Relaxed structures: P-3m1 SnSe2(0001) on Fddd Ag2SeO4(001)

7 cells of SnSe2(0001) on 3 of Ag2SeO4(001), with [41-50] along [310]; the film is strained by +2.4% and +1.7% in the plane and −1.8% along its normal. The learned potential PET-MAD placed the film on the substrate, for up to three pairs of terminations. DFT then relaxed up to 6 Å on each side of the interface, with the rest of the substrate held and the rest of the film rigid, and the same atoms of each slab alone.

The interface (42 Ag, 84 O, 77 Se and 28 Sn atoms), relaxed in r2SCAN+rVV10:
231
Lattice="-8.936 -5.1951 0 8.936 -5.1951 0 0 0 60.48" pbc="T T F"
O 0.94 -9.358 7.758
O -3.918 -6.208 7.755
O 2.039 -6.208 7.755
O -2.039 -4.163 7.758
O 3.918 -4.163 7.758
O -0.94 -1.013 7.755
Se 0 -10.382 8.654
Ag 0.075 -7.04 8.748
Se -2.979 -5.187 8.654
Se 2.978 -5.187 8.654
Ag -2.904 -1.845 8.748
Ag 3.053 -1.845 8.748
Ag -3.053 -8.517 8.752
Ag 2.904 -8.517 8.752
Ag -0.075 -3.322 8.752
O -0.98 -9.404 9.599
O -2 -6.17 9.596
O 3.957 -6.17 9.596
O -3.959 -4.209 9.599
O 1.998 -4.209 9.599
O 0.979 -0.974 9.596
O 2.433 -8.779 11.082
O -5.416 -6.804 11.084
O 0.542 -6.804 11.084
O -0.546 -3.584 11.082
O 5.412 -3.584 11.082
O -2.437 -1.609 11.084
Ag -7.497 -5.925 11.943
Ag -1.539 -5.925 11.943
Ag 4.418 -5.925 11.943
Ag -4.421 -4.46 11.945
Ag 1.536 -4.46 11.945
Ag 7.494 -4.46 11.945
Se 1.488 -7.792 12.021
Se -1.491 -2.596 12.021
Se 4.467 -2.597 12.021
O 0.554 -8.786 12.964
O -3.532 -6.8 12.964
O 2.425 -6.8 12.964
O -2.425 -3.591 12.964
O 3.532 -3.591 12.964
O -0.554 -1.604 12.964
O -6.893 -6.188 14.283
O -0.936 -6.188 14.283
O 5.022 -6.188 14.283
O -5.022 -4.202 14.283
O 0.936 -4.202 14.283
O 6.893 -4.202 14.283
Ag 0 -8.497 15.239
Ag -2.979 -7.089 15.239
Ag 2.979 -7.089 15.239
Se -5.957 -5.195 15.239
Se 0 -5.195 15.239
Se 5.957 -5.195 15.239
Ag -2.979 -3.302 15.239
Ag 2.979 -3.302 15.239
Ag 0 -1.893 15.239
O -5.022 -6.188 16.195
O 0.936 -6.188 16.195
O 6.893 -6.188 16.195
O -6.893 -4.202 16.195
O -0.936 -4.202 16.195
O 5.022 -4.202 16.195
O -0.554 -8.786 17.514
O -2.425 -6.8 17.514
O 3.532 -6.8 17.514
O -3.532 -3.591 17.514
O 2.425 -3.591 17.514
O 0.554 -1.604 17.514
Se -1.489 -7.793 18.47
Ag -4.468 -5.899 18.47
Ag 1.489 -5.899 18.47
Ag 7.447 -5.899 18.47
Ag -7.447 -4.491 18.47
Ag -1.489 -4.491 18.47
Ag 4.468 -4.491 18.47
Se -4.468 -2.598 18.47
Se 1.489 -2.598 18.47
O -2.425 -8.786 19.426
O -0.554 -6.8 19.426
O 5.404 -6.799 19.426
O -5.404 -3.591 19.426
O 0.554 -3.591 19.426
O 2.425 -1.604 19.426
O 0.936 -9.397 20.745
O -3.914 -6.188 20.745
O 2.043 -6.188 20.745
O -2.043 -4.202 20.745
O 3.914 -4.202 20.745
O -0.936 -0.993 20.745
Ag -2.979 -8.497 21.701
Ag 2.979 -8.497 21.701
Ag 0 -7.089 21.701
Se -2.979 -5.195 21.701
Se 2.979 -5.195 21.701
Ag 0 -3.302 21.701
Ag -2.979 -1.893 21.701
Ag 2.979 -1.893 21.701
Se 0 0 21.701
O -0.936 -9.397 22.657
O -2.043 -6.188 22.657
O 3.914 -6.188 22.657
O -3.914 -4.202 22.657
O 2.043 -4.202 22.657
O 0.936 -0.993 22.657
O 2.425 -8.786 23.976
O -5.404 -6.8 23.976
O 0.554 -6.8 23.976
O -0.554 -3.591 23.976
O 5.404 -3.591 23.976
O -2.425 -1.604 23.976
Se 1.496 -7.775 24.922
Ag -1.626 -6.033 24.94
Ag -7.514 -5.901 24.899
Ag 4.474 -5.933 24.903
Ag -4.49 -4.485 24.909
Ag 7.486 -4.51 24.905
Ag 1.57 -4.357 24.942
Se -1.505 -2.622 24.924
Se 4.462 -2.605 24.939
O -2.501 -3.563 25.846
O 0.547 -8.735 25.89
O 2.489 -6.847 25.864
O 3.518 -3.57 25.914
O -0.579 -1.67 25.918
O -3.54 -6.873 25.95
O -0.02 -5.222 26.379
O -6.953 -6.105 27.155
O 4.853 -6.143 27.228
O -4.864 -4.305 27.223
O 6.907 -4.267 27.198
Se -0.083 -5.215 28.017
Se -5.901 -5.238 28.11
Se 5.919 -5.241 28.117
Ag 2.934 -7.099 28.242
Ag -2.959 -3.274 28.215
Ag -0.02 -8.858 28.26
Ag 0.084 -1.502 28.32
Ag 2.955 -3.439 28.351
Ag -2.863 -7.192 28.456
O -1.67 -5.213 28.517
O 0.636 -6.578 28.628
O 0.695 -3.858 28.584
O 6.863 -6.343 28.937
O -5.087 -6.371 28.995
O -6.777 -4.165 29.037
O 5.081 -4.222 29.112
Se -2.128 -7.704 31.258
Se 0.382 -0.322 31.285
Se 1.744 -6.967 31.369
Se -4.621 -4.663 31.41
Se -0.937 -3.954 31.409
Se 2.923 -3.308 31.351
Se 5.408 -6.318 31.478
Sn -4.287 -6.971 32.83
Sn 7.192 -4.774 32.843
Sn -0.454 -6.226 32.854
Sn -6.821 -3.996 32.88
Sn 0.806 -2.529 32.891
Sn 3.366 -5.513 33.014
Sn -3.018 -3.273 33.081
Se -0.047 -8.478 34.381
Se -6.413 -6.235 34.401
Se 5.104 -3.956 34.428
Se -2.568 -5.58 34.47
Se 1.208 -4.754 34.47
Se -1.279 -1.732 34.495
Se 3.741 -7.751 34.574
Se -2.164 -7.739 37.437
Se 1.665 -6.997 37.437
Se 5.495 -6.255 37.437
Se -4.718 -4.771 37.437
Se -0.888 -4.029 37.437
Se 2.942 -3.287 37.437
Se 0.389 -0.318 37.437
Sn -4.29 -7.001 38.985
Sn -0.461 -6.259 38.985
Sn 3.369 -5.517 38.985
Sn 7.199 -4.774 38.985
Sn -6.844 -4.032 38.985
Sn -3.014 -3.29 38.985
Sn 0.816 -2.548 38.985
Se -0.035 -8.488 40.535
Se 3.795 -7.745 40.535
Se -6.418 -6.261 40.535
Se -2.588 -5.519 40.535
Se 1.242 -4.777 40.535
Se 5.071 -4.035 40.535
Se -1.311 -1.808 40.535
Se -2.164 -7.739 43.543
Se 1.665 -6.997 43.543
Se 5.495 -6.255 43.543
Se -4.718 -4.771 43.543
Se -0.888 -4.029 43.543
Se 2.942 -3.287 43.543
Se 0.389 -0.318 43.543
Sn -4.29 -7.001 45.092
Sn -0.461 -6.259 45.092
Sn 3.369 -5.517 45.092
Sn 7.199 -4.774 45.092
Sn -6.844 -4.032 45.092
Sn -3.014 -3.29 45.092
Sn 0.816 -2.548 45.092
Se -0.035 -8.488 46.641
Se 3.795 -7.745 46.641
Se -6.418 -6.261 46.641
Se -2.588 -5.519 46.641
Se 1.242 -4.777 46.641
Se 5.071 -4.035 46.641
Se -1.311 -1.808 46.641
Se -2.161 -7.753 49.596
Se 1.668 -7.011 49.596
Se 5.498 -6.269 49.596
Se -4.714 -4.784 49.596
Se -0.885 -4.042 49.596
Se 2.945 -3.3 49.596
Se 0.392 -0.331 49.596
Sn -4.293 -7.01 51.144
Sn -0.463 -6.268 51.144
Sn 3.366 -5.526 51.144
Sn 7.196 -4.784 51.144
Sn -6.846 -4.042 51.144
Sn -3.017 -3.3 51.144
Sn 0.813 -2.558 51.144
Se -0.038 -8.494 52.688
Se 3.792 -7.752 52.688
Se -6.421 -6.267 52.688
Se -2.591 -5.525 52.688
Se 1.239 -4.783 52.688
Se 5.068 -4.041 52.688
Se -1.314 -1.814 52.688

The strained slab of P-3m1 SnSe2(0001) alone (56 Se and 28 Sn atoms), relaxed in r2SCAN+rVV10:
84
Lattice="-8.936 -5.1951 0 8.936 -5.1951 0 0 0 34.56" pbc="T T F"
Se -2.17 -7.726 6.624
Se 1.659 -6.982 6.624
Se 5.488 -6.239 6.622
Se -4.724 -4.756 6.623
Se -0.895 -4.013 6.623
Se 2.934 -3.269 6.623
Se 0.383 -0.304 6.624
Sn -4.297 -6.985 8.163
Sn -0.468 -6.242 8.163
Sn 3.362 -5.499 8.162
Sn 7.192 -4.76 8.163
Sn -6.85 -4.017 8.162
Sn -3.022 -3.273 8.162
Sn 0.808 -2.531 8.164
Se -0.041 -8.471 9.71
Se 3.787 -7.727 9.711
Se -6.424 -6.244 9.713
Se -2.595 -5.501 9.712
Se 1.236 -4.76 9.711
Se 5.066 -4.019 9.712
Se -1.319 -1.791 9.712
Se -2.171 -7.728 12.688
Se 1.659 -6.986 12.688
Se 5.488 -6.244 12.688
Se -4.724 -4.759 12.688
Se -0.895 -4.017 12.688
Se 2.935 -3.275 12.688
Se 0.382 -0.306 12.688
Sn -4.297 -6.989 14.236
Sn -0.467 -6.247 14.236
Sn 3.362 -5.505 14.236
Sn 7.192 -4.763 14.236
Sn -6.85 -4.021 14.236
Sn -3.021 -3.279 14.236
Sn 0.809 -2.536 14.236
Se -0.042 -8.476 15.786
Se 3.788 -7.734 15.786
Se -6.424 -6.25 15.786
Se -2.595 -5.507 15.786
Se 1.235 -4.765 15.786
Se 5.065 -4.023 15.786
Se -1.318 -1.796 15.786
Se -2.171 -7.728 18.794
Se 1.659 -6.986 18.794
Se 5.488 -6.244 18.794
Se -4.724 -4.759 18.794
Se -0.895 -4.017 18.794
Se 2.935 -3.275 18.794
Se 0.382 -0.306 18.794
Sn -4.297 -6.989 20.343
Sn -0.467 -6.247 20.343
Sn 3.362 -5.505 20.343
Sn 7.192 -4.763 20.343
Sn -6.85 -4.021 20.343
Sn -3.021 -3.279 20.343
Sn 0.809 -2.536 20.343
Se -0.042 -8.476 21.892
Se 3.788 -7.734 21.892
Se -6.424 -6.25 21.892
Se -2.595 -5.507 21.892
Se 1.235 -4.765 21.892
Se 5.065 -4.023 21.892
Se -1.318 -1.796 21.892
Se -2.168 -7.741 24.847
Se 1.662 -6.999 24.847
Se 5.491 -6.257 24.847
Se -4.721 -4.773 24.847
Se -0.891 -4.03 24.847
Se 2.938 -3.288 24.847
Se 0.385 -0.32 24.847
Sn -4.3 -6.999 26.395
Sn -0.47 -6.257 26.395
Sn 3.36 -5.514 26.395
Sn 7.189 -4.772 26.395
Sn -6.853 -4.03 26.395
Sn -3.023 -3.288 26.395
Sn 0.806 -2.546 26.395
Se -0.045 -8.482 27.939
Se 3.785 -7.74 27.939
Se -6.427 -6.256 27.939
Se -2.598 -5.514 27.939
Se 1.232 -4.771 27.939
Se 5.062 -4.029 27.939
Se -1.321 -1.803 27.939
